Relaxed structures from a DFT study of an adlayer of chd on Rh(111)

They can include metastable forms and reference structures, such as a clean host or a free molecule. Learned potentials proposed many of the starting structures, and made any amorphous part.

A slab (C42H56Rh100), relaxed in rev-vdW-DF2 with the first 50 atoms held:
198
Lattice="13.4753 0 0 -6.7377 11.67 0 0 0 25" pbc="T T F"
Rh 0 1.556 6
Rh 2.695 1.556 6
Rh 5.39 1.556 6
Rh 8.085 1.556 6
Rh 10.78 1.556 6
Rh -1.347 3.89 6
Rh 1.348 3.89 6
Rh 4.043 3.89 6
Rh 6.738 3.89 6
Rh 9.433 3.89 6
Rh -2.695 6.224 6
Rh 0 6.224 6
Rh 2.695 6.224 6
Rh 5.39 6.224 6
Rh 8.085 6.224 6
Rh -4.043 8.558 6
Rh -1.347 8.558 6
Rh 1.348 8.558 6
Rh 4.043 8.558 6
Rh 6.738 8.558 6
Rh -5.39 10.892 6
Rh -2.695 10.892 6
Rh 0 10.892 6
Rh 2.695 10.892 6
Rh 5.39 10.892 6
Rh 1.348 0.778 8.2
Rh 4.043 0.778 8.2
Rh 6.738 0.778 8.2
Rh 9.433 0.778 8.2
Rh 12.128 0.778 8.2
Rh 0 3.112 8.2
Rh 2.695 3.112 8.2
Rh 5.39 3.112 8.2
Rh 8.085 3.112 8.2
Rh 10.78 3.112 8.2
Rh -1.347 5.446 8.2
Rh 1.348 5.446 8.2
Rh 4.043 5.446 8.2
Rh 6.738 5.446 8.2
Rh 9.433 5.446 8.2
Rh -2.695 7.78 8.2
Rh 0 7.78 8.2
Rh 2.695 7.78 8.2
Rh 5.39 7.78 8.2
Rh 8.085 7.78 8.2
Rh -4.043 10.114 8.2
Rh -1.347 10.114 8.2
Rh 1.348 10.114 8.2
Rh 4.043 10.114 8.2
Rh 6.738 10.114 8.2
Rh 0.015 9.331 10.348
Rh -0.001 0.003 10.373
Rh 2.683 0.013 10.387
Rh 5.39 0 10.356
Rh 1.345 2.342 10.354
Rh 4.05 2.343 10.36
Rh 6.737 2.337 10.357
Rh 9.444 2.312 10.394
Rh 12.123 2.337 10.406
Rh 10.782 4.647 10.352
Rh -0.003 4.672 10.388
Rh 2.701 4.676 10.354
Rh 5.409 4.668 10.364
Rh 8.083 4.652 10.368
Rh -1.341 6.997 10.362
Rh 1.353 6.995 10.383
Rh 4.044 7.007 10.372
Rh 6.744 7.011 10.365
Rh 9.429 6.996 10.377
Rh -2.708 9.329 10.38
Rh 2.717 9.322 10.381
Rh 5.396 9.329 10.391
Rh 8.068 9.355 10.41
Rh 1.364 11.663 10.354
Rh 4.054 11.669 10.383
Rh 0.005 1.581 12.548
Rh 8.065 1.56 12.523
Rh 1.343 3.929 12.507
Rh 4.059 3.906 12.485
Rh 9.41 3.86 12.506
Rh -2.716 6.214 12.514
Rh 5.403 6.218 12.502
Rh -4.02 8.576 12.534
Rh -1.336 8.575 12.518
Rh 1.342 8.556 12.519
Rh -0.003 10.842 12.498
Rh -2.671 10.901 12.526
Rh 5.4 10.868 12.521
Rh 5.402 1.516 12.586
Rh 2.699 1.637 12.582
Rh 2.706 6.205 12.629
Rh 8.091 6.185 12.573
Rh 2.677 10.888 12.586
Rh 10.792 1.532 12.714
Rh -1.371 3.936 12.67
Rh 6.726 3.902 12.695
Rh 0.016 6.246 12.68
Rh 4.052 8.54 12.667
Rh 6.779 8.565 12.709
Rh -5.348 10.945 12.725
H 7.612 1.487 14.264
H -2.766 5.916 14.305
C 6.446 1.716 14.38
C -1.804 5.245 14.399
H -4.721 8.423 14.429
C 1.978 2.18 14.524
H 5.155 7.201 14.475
C 7.678 8.046 14.55
H 4.069 10.571 14.535
C 0.632 1.56 14.556
C 6.289 3.181 14.634
H 1.915 3.283 14.624
C 3.097 6.625 14.624
C 7.798 6.563 14.595
C 4.147 7.69 14.594
C 3.164 11.23 14.565
C 0.656 0.114 14.701
C 10.347 0.979 14.721
H 5.208 3.414 14.728
C -0.648 6.117 14.694
H 6.815 6.074 14.745
H -2.742 11.598 14.672
H 9.466 1.64 14.842
C -4.849 11.09 14.835
H 2.142 7.095 14.908
H -0.957 7.157 14.907
H 6.46 11.265 14.932
H -0.183 2.116 15.038
H -4.91 10.061 15.149
H 10.462 3.577 15.182
C 3.127 0.106 15.351
C -2.202 4.265 15.43
H 0.755 4.656 15.421
H 4.534 5.238 15.408
H -0.58 11.426 15.394
C 6.181 0.839 15.547
H 3.895 2.13 15.544
H 1.614 9.942 15.527
C 2.933 1.606 15.555
H 9.158 5.124 15.605
C 3.512 5.576 15.65
C 8.752 6.132 15.643
H 2.871 4.684 15.66
C 2.272 10.803 15.668
C 0.253 5.568 15.779
H 8.025 3.296 15.926
C 6.956 3.577 15.943
C 4.157 8.389 15.911
C 7.239 8.505 15.95
C 11.115 1.039 16.04
H 1.025 6.295 16.043
H 4.484 9.425 16.003
H 6.885 9.543 16.02
H 11.822 0.197 16.115
H 6.901 4.654 16.147
H 11.686 1.957 16.2
H 6.401 7.869 16.264
H -3.322 11.295 16.304
H 0.349 8.469 16.395
H -1.952 9.314 16.351
H 2.487 1.775 16.561
C -1.675 4.29 16.673
C 9.061 6.925 16.686
C 6.065 1.359 16.783
H -4.31 9.069 16.818
C 8.415 8.262 16.917
C 2.34 11.429 16.859
C -0.554 5.207 17.033
C 3.842 7.704 17.027
C 6.248 2.816 17.086
C 3.509 6.238 17.056
C 10.05 0.871 17.152
H 9.496 1.825 17.282
H 5.265 3.289 17.289
C -0.157 8.742 17.324
C -1.415 9.219 17.3
H -2.08 3.629 17.444
H -3.701 6.565 17.436
H -0.944 6.125 17.515
H 2.524 6.091 17.538
H 5.864 0.684 17.622
H 4.227 5.715 17.717
H 1.689 11.1 17.675
H 0.109 4.733 17.779
H 6.826 2.931 18.022
H 3.877 8.224 17.992
H 8.057 8.327 17.962
H 10.544 0.683 18.124
H -2.909 10.282 18.451
H 1.461 7.952 18.593
C 0.54 8.539 18.59
C -2.125 9.521 18.594
H -2.653 8.602 18.927
H -0.823 11.014 19.489
C 0.077 9.095 19.725
C -1.147 9.97 19.686
H 0.619 8.981 20.666
H -1.652 9.991 20.663

A slab (C42H56Rh100), relaxed in rev-vdW-DF2 with the first 50 atoms held:
198
Lattice="13.4753 0 0 -6.7377 11.67 0 0 0 25" pbc="T T F"
Rh 0 1.556 6
Rh 2.695 1.556 6
Rh 5.39 1.556 6
Rh 8.085 1.556 6
Rh 10.78 1.556 6
Rh -1.347 3.89 6
Rh 1.348 3.89 6
Rh 4.043 3.89 6
Rh 6.738 3.89 6
Rh 9.433 3.89 6
Rh -2.695 6.224 6
Rh 0 6.224 6
Rh 2.695 6.224 6
Rh 5.39 6.224 6
Rh 8.085 6.224 6
Rh -4.043 8.558 6
Rh -1.347 8.558 6
Rh 1.348 8.558 6
Rh 4.043 8.558 6
Rh 6.738 8.558 6
Rh -5.39 10.892 6
Rh -2.695 10.892 6
Rh 0 10.892 6
Rh 2.695 10.892 6
Rh 5.39 10.892 6
Rh 1.348 0.778 8.2
Rh 4.043 0.778 8.2
Rh 6.738 0.778 8.2
Rh 9.433 0.778 8.2
Rh 12.128 0.778 8.2
Rh 0 3.112 8.2
Rh 2.695 3.112 8.2
Rh 5.39 3.112 8.2
Rh 8.085 3.112 8.2
Rh 10.78 3.112 8.2
Rh -1.347 5.446 8.2
Rh 1.348 5.446 8.2
Rh 4.043 5.446 8.2
Rh 6.738 5.446 8.2
Rh 9.433 5.446 8.2
Rh -2.695 7.78 8.2
Rh 0 7.78 8.2
Rh 2.695 7.78 8.2
Rh 5.39 7.78 8.2
Rh 8.085 7.78 8.2
Rh -4.043 10.114 8.2
Rh -1.347 10.114 8.2
Rh 1.348 10.114 8.2
Rh 4.043 10.114 8.2
Rh 6.738 10.114 8.2
Rh -2.7 9.335 10.343
Rh 0.003 0.009 10.36
Rh 2.679 0.006 10.379
Rh 8.105 0.004 10.362
Rh 10.78 0.012 10.387
Rh -1.343 2.343 10.407
Rh 1.348 2.346 10.376
Rh 4.054 2.347 10.37
Rh 6.739 2.344 10.37
Rh 9.439 2.33 10.403
Rh 10.777 4.645 10.388
Rh 0 4.658 10.372
Rh 2.707 4.679 10.373
Rh 5.407 4.666 10.386
Rh 8.078 4.655 10.428
Rh -1.349 6.987 10.374
Rh 1.363 7.016 10.376
Rh 4.053 7.009 10.368
Rh 6.732 6.983 10.382
Rh 9.42 6.982 10.356
Rh 0.012 9.334 10.354
Rh 2.686 9.341 10.398
Rh 5.378 9.334 10.36
Rh 8.072 9.341 10.362
Rh -1.348 11.669 10.35
Rh 8.068 1.582 12.528
Rh 4.027 3.877 12.492
Rh -2.701 6.232 12.53
Rh 0.001 6.235 12.488
Rh -4.03 8.562 12.485
Rh -1.369 8.577 12.543
Rh 6.748 8.552 12.496
Rh -2.681 10.883 12.511
Rh 0.002 10.873 12.477
Rh 5.386 10.887 12.496
Rh 0.039 1.524 12.56
Rh 5.4 1.475 12.592
Rh 2.699 1.572 12.586
Rh 1.377 3.941 12.597
Rh 2.739 6.304 12.566
Rh 4.031 8.618 12.573
Rh 10.802 1.573 12.673
Rh -1.334 3.915 12.689
Rh 9.449 3.87 12.661
Rh 5.446 6.248 12.667
Rh 8.15 6.275 12.657
Rh 1.274 8.56 12.749
Rh -5.369 10.826 12.672
Rh 2.664 10.93 12.659
Rh 6.636 3.882 12.772
H 7.521 1.744 14.317
H 0.762 5.799 14.317
H 7.859 4.234 14.431
H -3.167 6.132 14.403
H -1.008 7.07 14.416
C 0.727 1.067 14.539
C 6.357 1.698 14.451
H 4.718 3.042 14.533
C 0.825 4.669 14.476
C 9.175 5.933 14.515
C 3.298 6.89 14.541
C -0.981 8.184 14.52
C 2.091 1.619 14.604
C -0.557 4.141 14.637
C 8.951 4.462 14.641
C 4.436 6.006 14.626
C 3.642 8.323 14.615
H 6.603 8.504 14.581
H 4.185 10.783 14.561
H -2.78 10.885 14.616
C -6.102 11.289 14.649
C 3.253 11.39 14.623
C 10.364 1.159 14.691
C 5.827 3.074 14.685
C 0.417 8.645 14.736
H 9.448 1.755 14.783
H 2.076 2.681 14.84
H 4.245 4.952 14.824
C 5.762 6.501 14.768
H 2.766 8.94 14.79
H 0.393 9.748 14.808
C -4.932 10.486 14.769
H -0.517 3.083 14.889
H 6.395 10.846 14.87
H 6.507 5.754 15.025
H -5.093 9.432 15.005
H -0.044 1.614 15.08
H 2.397 6.564 15.065
C 6.005 7.888 15.31
C -3.656 11.078 15.302
H -2.966 8.546 15.404
H -0.239 11.365 15.377
C 6.242 0.739 15.57
C 2.973 0.89 15.575
H 3.964 1.336 15.606
C -1.897 8.555 15.61
C 4.72 8.601 15.637
C 1.617 4.492 15.734
H 2.708 4.468 15.705
H -1.19 5.936 15.675
H 8.903 7.743 15.743
C -1.222 4.847 15.794
C 8.801 6.654 15.813
H 4.894 9.674 15.798
H 1.757 10.221 15.813
C 2.492 11.014 15.844
H 12.103 0.727 15.884
C 11.229 1.39 15.923
H -2.262 4.549 15.879
H 11.582 2.424 15.993
C 9.174 3.883 15.977
H 7.752 6.436 16.016
H 8.989 2.816 16.098
C 6.041 3.58 16.119
H 0.69 6.993 16.132
C 0.869 8.078 16.097
H 6.637 7.846 16.21
H -3.367 10.545 16.221
H 7.097 3.777 16.318
H 5.506 4.519 16.309
H 1.927 8.232 16.345
H 2.526 1.035 16.586
H 4.343 8.218 16.612
C 5.91 1.132 16.813
C -1.438 8.819 16.847
C 1.002 4.392 16.929
C 9.548 6.104 17.041
H -2.867 6.412 17.036
C 2.717 11.619 17.024
C -0.484 4.48 17.103
C 9.406 4.616 17.089
C 10.461 1.034 17.222
C 5.561 2.544 17.161
C 0.016 8.743 17.203
H 4.463 2.623 17.3
H 0.402 9.758 17.419
H -0.862 3.517 17.5
H 5.848 0.381 17.609
H 9.959 1.924 17.64
H -2.143 9.073 17.647
H 1.611 4.253 17.829
H -0.723 5.225 17.887
H 9.111 6.556 17.95
H 2.136 11.309 17.901
H 11.188 0.734 18.001
H 5.996 2.809 18.141
H 9.479 4.114 18.06
H 0.142 8.178 18.146

A slab (C42H56Rh100), relaxed in rev-vdW-DF2 with the first 50 atoms held:
198
Lattice="13.4753 0 0 -6.7377 11.67 0 0 0 25" pbc="T T F"
Rh 0 1.556 6
Rh 2.695 1.556 6
Rh 5.39 1.556 6
Rh 8.085 1.556 6
Rh 10.78 1.556 6
Rh -1.347 3.89 6
Rh 1.348 3.89 6
Rh 4.043 3.89 6
Rh 6.738 3.89 6
Rh 9.433 3.89 6
Rh -2.695 6.224 6
Rh 0 6.224 6
Rh 2.695 6.224 6
Rh 5.39 6.224 6
Rh 8.085 6.224 6
Rh -4.043 8.558 6
Rh -1.347 8.558 6
Rh 1.348 8.558 6
Rh 4.043 8.558 6
Rh 6.738 8.558 6
Rh -5.39 10.892 6
Rh -2.695 10.892 6
Rh 0 10.892 6
Rh 2.695 10.892 6
Rh 5.39 10.892 6
Rh 1.348 0.778 8.2
Rh 4.043 0.778 8.2
Rh 6.738 0.778 8.2
Rh 9.433 0.778 8.2
Rh 12.128 0.778 8.2
Rh 0 3.112 8.2
Rh 2.695 3.112 8.2
Rh 5.39 3.112 8.2
Rh 8.085 3.112 8.2
Rh 10.78 3.112 8.2
Rh -1.347 5.446 8.2
Rh 1.348 5.446 8.2
Rh 4.043 5.446 8.2
Rh 6.738 5.446 8.2
Rh 9.433 5.446 8.2
Rh -2.695 7.78 8.2
Rh 0 7.78 8.2
Rh 2.695 7.78 8.2
Rh 5.39 7.78 8.2
Rh 8.085 7.78 8.2
Rh -4.043 10.114 8.2
Rh -1.347 10.114 8.2
Rh 1.348 10.114 8.2
Rh 4.043 10.114 8.2
Rh 6.738 10.114 8.2
Rh 10.786 4.642 10.35
Rh 0.011 9.33 10.344
Rh 1.359 11.665 10.342
Rh 0 0.001 10.39
Rh 2.682 0.013 10.386
Rh 5.385 0.003 10.353
Rh 1.344 2.342 10.352
Rh 4.051 2.347 10.357
Rh 6.738 2.345 10.351
Rh 9.45 2.312 10.385
Rh 12.126 2.325 10.41
Rh -0.002 4.672 10.381
Rh 2.702 4.679 10.353
Rh 5.41 4.681 10.373
Rh 8.086 4.654 10.37
Rh -1.342 6.996 10.362
Rh 1.352 6.995 10.382
Rh 4.041 7.014 10.37
Rh 6.746 7.017 10.371
Rh 9.433 6.994 10.374
Rh -2.711 9.331 10.385
Rh 2.712 9.317 10.374
Rh 5.406 9.334 10.415
Rh 8.067 9.356 10.42
Rh 4.049 11.663 10.381
Rh 8.063 1.57 12.495
Rh 9.42 3.845 12.505
Rh 1.341 3.933 12.499
Rh 4.059 3.914 12.482
Rh -2.711 6.204 12.503
Rh 5.393 6.233 12.516
Rh -4.014 8.574 12.54
Rh -1.335 8.571 12.517
Rh 1.338 8.55 12.515
Rh -0.014 10.847 12.49
Rh -2.667 10.908 12.525
Rh 5.411 1.537 12.578
Rh 0.031 1.586 12.573
Rh 2.716 1.644 12.567
Rh 2.687 6.203 12.645
Rh 8.1 6.185 12.564
Rh 2.626 10.875 12.563
Rh 5.377 10.867 12.551
Rh 10.791 1.507 12.726
Rh -1.358 3.921 12.654
Rh 6.719 3.932 12.684
Rh 0.006 6.243 12.687
Rh 4.056 8.547 12.654
Rh -5.341 10.951 12.745
Rh 6.812 8.577 12.77
H 7.645 1.774 14.22
H -2.75 5.75 14.313
H 5.25 6.925 14.304
C 6.465 1.814 14.352
C -1.773 5.135 14.412
H -4.553 8.38 14.377
H 4.821 11.119 14.352
C 10.814 0.327 14.536
C 2.107 2.17 14.536
C 4.297 7.565 14.48
C 0.763 1.551 14.571
H 2.051 3.27 14.64
C 6.242 3.261 14.642
C 7.907 6.545 14.602
C 3.149 6.62 14.632
C 7.832 8.033 14.571
C 2.691 11.441 14.551
H -2.601 11.619 14.598
C 0.79 0.107 14.75
H 8.761 0.624 14.724
H 5.159 3.469 14.733
C -0.652 6.051 14.702
H 6.921 6.085 14.792
C -4.708 11.086 14.824
H -0.995 7.075 14.936
H -0.04 2.131 15.045
H 2.261 7.193 14.956
H -4.753 10.055 15.127
H 6.619 11.266 15.067
H 10.59 3.37 15.155
C 3.283 0.095 15.308
H 0.874 4.675 15.303
H -0.429 11.478 15.289
C -2.091 4.082 15.399
H 4.515 5.16 15.405
C 6.304 0.883 15.498
H 9.192 5.001 15.533
H 2.971 9.53 15.523
C 3.07 1.583 15.551
H 4.021 2.123 15.553
C 8.896 6.047 15.584
H 1.317 10.127 15.56
C 2.373 10.438 15.634
C 0.313 5.517 15.736
C 3.534 5.578 15.679
H 2.834 4.737 15.76
C 4.593 8.246 15.774
H 5.103 9.211 15.769
C 11.191 0.828 15.882
H 7.997 3.399 15.895
H 12.039 1.499 16.004
C 6.921 3.641 15.95
H 1.032 6.291 16.021
C 7.593 8.487 16.033
H 6.833 4.708 16.195
H 7.254 9.523 16.168
H -3.127 11.258 16.236
H 6.809 7.841 16.448
H 2.622 1.718 16.561
C -1.494 4.044 16.61
C 9.374 6.816 16.581
H -3.804 8.948 16.559
C 6.204 1.351 16.756
C -4.59 8.214 16.826
H -0.606 9.87 16.782
C 4.28 7.65 16.942
H -1.394 8.302 16.943
C 10.53 0.409 16.983
C -0.414 5.004 16.986
C 3.658 6.288 17.048
C 2.652 11.102 17.003
C 6.292 2.811 17.091
H 5.282 3.203 17.329
H -1.828 3.307 17.347
H -3.37 6.395 17.279
H 1.344 8.433 17.307
H 1.744 11.63 17.352
H 2.66 6.372 17.521
C -0.805 9.062 17.502
H 6.054 0.647 17.583
H -0.835 5.849 17.565
H 0.317 4.524 17.663
H 4.253 5.663 17.742
H 2.85 10.328 17.768
H 4.509 8.17 17.881
H -4.779 8.359 17.906
H 10.851 0.795 17.957
H 6.884 2.946 18.014
C 0.475 8.425 17.97
H -2.622 9.907 18.357
C -1.624 9.583 18.686
H -1.13 10.485 19.107
C 0.51 7.783 19.153
H 1.418 7.271 19.483
C -1.718 8.547 19.775
C -0.682 7.714 19.992
H -2.596 8.53 20.424
H -0.709 6.993 20.812

A slab (C42H56Rh100), relaxed in rev-vdW-DF2 with the first 50 atoms held:
198
Lattice="13.4753 0 0 -6.7377 11.67 0 0 0 25" pbc="T T F"
Rh 0 1.556 6
Rh 2.695 1.556 6
Rh 5.39 1.556 6
Rh 8.085 1.556 6
Rh 10.78 1.556 6
Rh -1.347 3.89 6
Rh 1.348 3.89 6
Rh 4.043 3.89 6
Rh 6.738 3.89 6
Rh 9.433 3.89 6
Rh -2.695 6.224 6
Rh 0 6.224 6
Rh 2.695 6.224 6
Rh 5.39 6.224 6
Rh 8.085 6.224 6
Rh -4.043 8.558 6
Rh -1.347 8.558 6
Rh 1.348 8.558 6
Rh 4.043 8.558 6
Rh 6.738 8.558 6
Rh -5.39 10.892 6
Rh -2.695 10.892 6
Rh 0 10.892 6
Rh 2.695 10.892 6
Rh 5.39 10.892 6
Rh 1.348 0.778 8.2
Rh 4.043 0.778 8.2
Rh 6.738 0.778 8.2
Rh 9.433 0.778 8.2
Rh 12.128 0.778 8.2
Rh 0 3.112 8.2
Rh 2.695 3.112 8.2
Rh 5.39 3.112 8.2
Rh 8.085 3.112 8.2
Rh 10.78 3.112 8.2
Rh -1.347 5.446 8.2
Rh 1.348 5.446 8.2
Rh 4.043 5.446 8.2
Rh 6.738 5.446 8.2
Rh 9.433 5.446 8.2
Rh -2.695 7.78 8.2
Rh 0 7.78 8.2
Rh 2.695 7.78 8.2
Rh 5.39 7.78 8.2
Rh 8.085 7.78 8.2
Rh -4.043 10.114 8.2
Rh -1.347 10.114 8.2
Rh 1.348 10.114 8.2
Rh 4.043 10.114 8.2
Rh 6.738 10.114 8.2
Rh 5.392 0.003 10.343
Rh 0.002 9.321 10.348
Rh 2.683 0 10.36
Rh 10.787 -0.001 10.379
Rh 1.348 2.328 10.358
Rh 4.057 2.339 10.353
Rh 6.74 2.341 10.362
Rh 9.436 2.324 10.387
Rh -1.342 2.359 10.43
Rh -0.008 4.663 10.363
Rh 2.7 4.665 10.356
Rh 5.41 4.669 10.366
Rh 8.084 4.663 10.384
Rh 10.781 4.663 10.362
Rh -1.349 7.028 10.385
Rh 1.353 6.988 10.374
Rh 4.046 7.004 10.37
Rh 6.74 7.013 10.376
Rh 9.417 7.007 10.355
Rh -2.699 9.329 10.369
Rh 2.711 9.33 10.394
Rh 5.387 9.325 10.398
Rh 8.067 9.341 10.393
Rh 1.361 11.661 10.365
Rh 6.736 11.661 10.369
Rh -0.006 1.568 12.536
Rh 8.066 1.576 12.531
Rh 1.357 3.885 12.5
Rh 4.043 3.894 12.493
Rh 9.416 3.887 12.521
Rh 0.012 6.221 12.544
Rh 5.405 6.221 12.505
Rh -2.73 6.259 12.485
Rh 1.339 8.536 12.497
Rh -4.061 8.582 12.513
Rh -2.717 10.908 12.476
Rh -0.008 10.872 12.473
Rh 5.391 10.863 12.524
Rh 5.396 1.53 12.579
Rh 10.8 1.535 12.639
Rh 2.726 1.598 12.565
Rh 2.723 6.191 12.613
Rh 8.11 6.226 12.615
Rh 2.642 10.921 12.633
Rh 6.724 3.901 12.696
Rh 3.988 8.564 12.684
Rh 6.743 8.569 12.734
Rh -5.412 10.939 12.691
Rh -1.367 3.905 12.816
Rh -1.37 8.579 12.778
H 7.418 1.424 14.346
C 6.294 1.729 14.444
H -0.375 6.114 14.446
H -0.179 10.438 14.405
C 2.692 1.021 14.55
C -0.582 4.993 14.527
H -2.712 5.459 14.48
H 4.866 7.57 14.547
C 1.419 0.246 14.564
H 3.569 0.33 14.566
H 0.558 0.977 14.554
C 10.501 1.071 14.642
C 6.227 3.209 14.637
H 6.742 6.035 14.621
C 3.002 6.538 14.637
C 7.696 6.618 14.609
C -0.523 9.385 14.596
H 3.726 10.616 14.644
C 2.994 11.453 14.616
H 5.163 3.508 14.725
C 3.785 7.814 14.665
C 7.38 8.076 14.705
H -2.57 10.078 14.718
C -1.963 4.682 14.756
H 8.322 8.666 14.755
C -1.921 9.19 14.776
H 9.831 1.906 14.912
H 1.956 6.72 14.941
H 0.407 3.217 15.238
H 1.479 8.734 15.235
H 1.406 4.665 15.301
H 12.178 0.009 15.434
H 4.728 5.525 15.446
H -2.285 7.153 15.386
C 0.389 4.297 15.456
C 0.415 8.689 15.474
H -1.213 11.587 15.523
C 5.82 0.961 15.627
H 3.249 4.568 15.587
C 3.644 5.59 15.64
C 11.577 0.897 15.694
C 2.824 1.932 15.709
H 3.531 2.758 15.655
H 9.115 5.26 15.662
H 12.257 1.756 15.758
C 8.527 6.169 15.755
C -2.346 8.168 15.801
C 2.144 11.42 15.84
H 7.97 3.234 15.909
C 6.925 3.593 15.93
H 7.166 10.524 15.906
H 1.124 11.04 15.861
C -5.417 11.15 15.872
C 11.141 4.014 16.006
C 6.627 8.239 16.029
C 3.604 8.462 15.994
H -4.537 10.488 15.961
H 10.127 3.625 16.124
H 6.947 4.672 16.101
H 5.871 7.447 16.108
H -3.394 8.325 16.067
H 3.701 9.537 16.141
H 6.08 9.183 16.15
C 0.001 8.193 16.655
C 5.77 1.526 16.846
C 2.185 1.667 16.862
C -0.07 4.482 16.91
C 8.476 6.802 16.942
C 9.448 0.186 16.982
C -1.448 8.22 17.045
C 1.301 0.471 17.062
C 10.872 0.674 17.073
C 6.184 2.937 17.116
C -1.489 4.024 17.057
C 3.392 6.179 17.053
C 3.421 7.685 17.081
H 0.264 0.807 17.247
H 0.029 5.542 17.217
C 7.613 8.005 17.192
H 5.283 3.535 17.366
H 2.415 5.822 17.43
H 0.746 7.826 17.367
H 8.246 8.898 17.361
H 10.882 1.62 17.643
H 0.589 3.904 17.58
H -1.651 9.137 17.638
H 5.39 0.937 17.688
H 2.345 2.322 17.726
H -1.697 7.373 17.707
H 4.723 11.635 17.687
H 4.14 5.784 17.768
H 9.081 6.424 17.775
H 8.868 0.167 17.912
H 6.819 2.979 18.02
H -1.83 3.675 18.036
H -5.138 11.611 17.987
H 7.044 7.87 18.132
H 3.336 8.164 18.064
